Relaxed surfaces of MoC (Immm)

Miller indices refer to the conventional cell with roughly a = 2.9 Å, b = 2.8 Å, c = 30.6 Å. A slab's termination, or an adsorbate's site, needn't be the most stable one. Unless it was free, the lattice is the bulk crystal's, which may come from another functional.

A (001) slab with H2O added as an adsorbate (30 C, 2 H, 30 Mo and 1 O atoms), relaxed in r2SCAN with the first 30 atoms held:
63
Lattice="-5.6818 2.9006 0 -2.8409 -5.8013 0 0 0 28.3782" pbc="T T F"
C -5.682 -2.901 6.249
C -2.841 -2.901 6.249
C -5.682 0 6.249
C -2.841 0 6.249
C 0 0 6.249
Mo -4.261 -4.351 6.83
Mo -7.102 -1.45 6.83
Mo -4.261 -1.45 6.83
Mo -1.42 -1.45 6.83
Mo -4.261 1.45 6.83
C -2.841 -4.351 8.548
C -5.682 -1.45 8.548
C -2.841 -1.45 8.548
C -5.682 1.45 8.548
C -2.841 1.45 8.548
Mo -7.102 -2.901 9.366
Mo -4.261 -2.901 9.366
Mo -1.42 -2.901 9.366
Mo -4.261 0 9.366
Mo -1.42 0 9.366
C -5.682 -2.901 11.074
C -2.841 -2.901 11.074
C -5.682 0 11.074
C -2.841 0 11.074
C 0 0 11.074
Mo -4.261 -4.351 11.853
Mo -7.102 -1.45 11.853
Mo -4.261 -1.45 11.853
Mo -1.42 -1.45 11.853
Mo -4.261 1.45 11.853
Mo -5.682 -2.902 14.026
Mo -2.842 -2.899 14.026
Mo -5.682 0.001 14.024
Mo -2.841 0 14.026
Mo -0.001 0 14.024
C -4.262 -4.352 14.804
C -7.103 -1.45 14.796
C -4.262 -1.449 14.803
C -1.421 -1.449 14.801
C -4.261 1.45 14.803
Mo -2.843 -4.352 16.508
Mo -5.681 -1.449 16.507
Mo -2.841 -1.445 16.514
Mo -2.841 1.446 16.518
Mo -5.681 1.452 16.511
C -7.103 -2.901 17.32
C -4.261 -2.9 17.321
C -1.42 -2.898 17.316
C -4.256 -0.001 17.348
C -1.427 0 17.349
Mo -8.516 -2.897 19.038
Mo -5.678 -2.909 19.032
Mo -2.843 -2.897 19.028
Mo -5.691 -0.003 19.034
Mo -2.843 -0.001 19.111
C -4.28 -1.469 19.615
C -1.41 -1.475 19.61
C -7.094 -1.446 19.594
C -4.237 -4.334 19.656
C -4.284 1.48 19.651
O -2.841 0.011 21.622
H -2.099 0.626 21.725
H -3.628 0.559 21.753

A (001) slab with H2O added as an adsorbate (30 C, 2 H, 30 Mo and 1 O atoms), relaxed in r2SCAN with the first 30 atoms held:
63
Lattice="-5.6818 2.9006 0 -2.8409 -5.8013 0 0 0 28.3782" pbc="T T F"
C -5.682 -2.901 6.249
C -2.841 -2.901 6.249
C -5.682 0 6.249
C -2.841 0 6.249
C 0 0 6.249
Mo -4.261 -4.351 6.83
Mo -7.102 -1.45 6.83
Mo -4.261 -1.45 6.83
Mo -1.42 -1.45 6.83
Mo -4.261 1.45 6.83
C -2.841 -4.351 8.548
C -5.682 -1.45 8.548
C -2.841 -1.45 8.548
C -5.682 1.45 8.548
C -2.841 1.45 8.548
Mo -7.102 -2.901 9.366
Mo -4.261 -2.901 9.366
Mo -1.42 -2.901 9.366
Mo -4.261 0 9.366
Mo -1.42 0 9.366
C -5.682 -2.901 11.074
C -2.841 -2.901 11.074
C -5.682 0 11.074
C -2.841 0 11.074
C 0 0 11.074
Mo -4.261 -4.351 11.853
Mo -7.102 -1.45 11.853
Mo -4.261 -1.45 11.853
Mo -1.42 -1.45 11.853
Mo -4.261 1.45 11.853
Mo -5.682 -2.902 14.025
Mo -2.84 -2.902 14.026
Mo -5.682 0.002 14.026
Mo -2.84 0.001 14.025
Mo 0 0 14.027
C -4.261 -4.352 14.803
C -7.103 -1.451 14.803
C -4.261 -1.45 14.796
C -1.421 -1.449 14.805
C -4.262 1.451 14.802
Mo -2.841 -4.356 16.516
Mo -5.683 -1.451 16.506
Mo -2.839 -1.448 16.509
Mo -5.682 1.455 16.516
Mo -2.841 1.45 16.512
C -7.108 -2.899 17.347
C -4.263 -2.902 17.32
C -1.422 -2.901 17.321
C -4.262 0.002 17.317
C -1.413 -0.001 17.353
Mo -5.673 -2.898 19.037
Mo -2.839 -2.907 19.029
Mo -5.686 0.006 19.028
Mo -2.848 -0.005 19.04
Mo -8.519 -2.902 19.113
C -4.277 -4.318 19.648
C -7.085 -1.437 19.614
C -4.265 -1.444 19.593
C -4.246 1.424 19.616
C -1.445 -1.474 19.655
O -2.84 -5.796 21.622
H -3.41 -5.024 21.752
H -0.586 -0.755 21.752

A (001) slab with NH3 added as an adsorbate (30 C, 3 H, 30 Mo and 1 N atoms), relaxed in r2SCAN with the first 30 atoms held:
64
Lattice="-5.6818 2.9006 0 -2.8409 -5.8013 0 0 0 28.3782" pbc="T T F"
C -5.682 -2.901 6.249
C -2.841 -2.901 6.249
C -5.682 0 6.249
C -2.841 0 6.249
C 0 0 6.249
Mo -4.261 -4.351 6.83
Mo -7.102 -1.45 6.83
Mo -4.261 -1.45 6.83
Mo -1.42 -1.45 6.83
Mo -4.261 1.45 6.83
C -2.841 -4.351 8.548
C -5.682 -1.45 8.548
C -2.841 -1.45 8.548
C -5.682 1.45 8.548
C -2.841 1.45 8.548
Mo -7.102 -2.901 9.366
Mo -4.261 -2.901 9.366
Mo -1.42 -2.901 9.366
Mo -4.261 0 9.366
Mo -1.42 0 9.366
C -5.682 -2.901 11.074
C -2.841 -2.901 11.074
C -5.682 0 11.074
C -2.841 0 11.074
C 0 0 11.074
Mo -4.261 -4.351 11.853
Mo -7.102 -1.45 11.853
Mo -4.261 -1.45 11.853
Mo -1.42 -1.45 11.853
Mo -4.261 1.45 11.853
Mo -5.682 -2.901 14.027
Mo -2.841 -2.901 14.027
Mo -5.682 0 14.026
Mo -2.841 0 14.027
Mo 0 -0.001 14.026
C -4.26 -4.352 14.803
C -7.103 -1.451 14.803
C -1.42 -1.452 14.802
C -4.263 -1.449 14.803
C -4.262 1.451 14.802
Mo -2.841 -4.351 16.513
Mo -5.682 -1.45 16.514
Mo -2.84 -1.45 16.512
Mo -5.682 1.45 16.513
Mo -2.842 1.45 16.512
C -4.264 -2.901 17.328
C -7.104 -0.006 17.35
C -4.26 0.003 17.338
C -1.423 -0.002 17.337
C -7.1 -2.896 17.351
Mo -5.663 -2.918 19.03
Mo -2.858 -2.881 19.022
Mo -5.661 0.019 19.032
Mo -2.838 0.001 19.046
Mo -0.021 -0.02 19.025
C -4.301 -1.45 19.639
C -4.216 -4.35 19.66
C -1.43 -1.463 19.672
C -4.252 1.461 19.678
C -7.113 -1.452 19.811
N -7.183 -1.457 21.351
H -2.492 -4.303 21.618
H -6.786 -2.325 21.721
H -6.684 -0.652 21.737

A (001) slab (30 C and 30 Mo atoms), relaxed in r2SCAN with the first 30 atoms held:
60
Lattice="-5.6818 2.9006 0 -2.8409 -5.8013 0 0 0 28.3782" pbc="T T F"
C -5.682 -2.901 6.249
C -2.841 -2.901 6.249
C -5.682 0 6.249
C -2.841 0 6.249
C 0 0 6.249
Mo -4.261 -4.351 6.83
Mo -7.102 -1.45 6.83
Mo -4.261 -1.45 6.83
Mo -1.42 -1.45 6.83
Mo -4.261 1.45 6.83
C -2.841 -4.351 8.548
C -5.682 -1.45 8.548
C -2.841 -1.45 8.548
C -5.682 1.45 8.548
C -2.841 1.45 8.548
Mo -7.102 -2.901 9.366
Mo -4.261 -2.901 9.366
Mo -1.42 -2.901 9.366
Mo -4.261 0 9.366
Mo -1.42 0 9.366
C -5.682 -2.901 11.074
C -2.841 -2.901 11.074
C -5.682 0 11.074
C -2.841 0 11.074
C 0 0 11.074
Mo -4.261 -4.351 11.853
Mo -7.102 -1.45 11.853
Mo -4.261 -1.45 11.853
Mo -1.42 -1.45 11.853
Mo -4.261 1.45 11.853
Mo -5.682 -2.901 14.025
Mo -2.841 -2.901 14.025
Mo -5.682 0 14.026
Mo -2.841 0 14.026
Mo 0 0 14.025
C -4.261 -4.351 14.801
C -7.102 -1.45 14.802
C -4.261 -1.45 14.801
C -1.42 -1.45 14.801
C -4.261 1.45 14.801
Mo -2.841 -4.351 16.512
Mo -5.682 -1.451 16.512
Mo -2.841 -1.451 16.511
Mo -5.682 1.45 16.512
Mo -2.841 1.45 16.511
C -7.102 -2.901 17.331
C -4.261 -2.901 17.33
C -1.42 -2.901 17.331
C -4.261 0 17.33
C -1.42 0 17.33
Mo -5.682 -2.901 19.046
Mo -2.841 -2.901 19.046
Mo -5.682 0 19.046
Mo -2.841 0 19.046
Mo -5.681 2.9 19.046
C -4.261 -4.351 19.628
C -7.102 -1.451 19.629
C -4.261 -1.451 19.628
C -1.42 -1.45 19.628
C -4.261 1.449 19.628
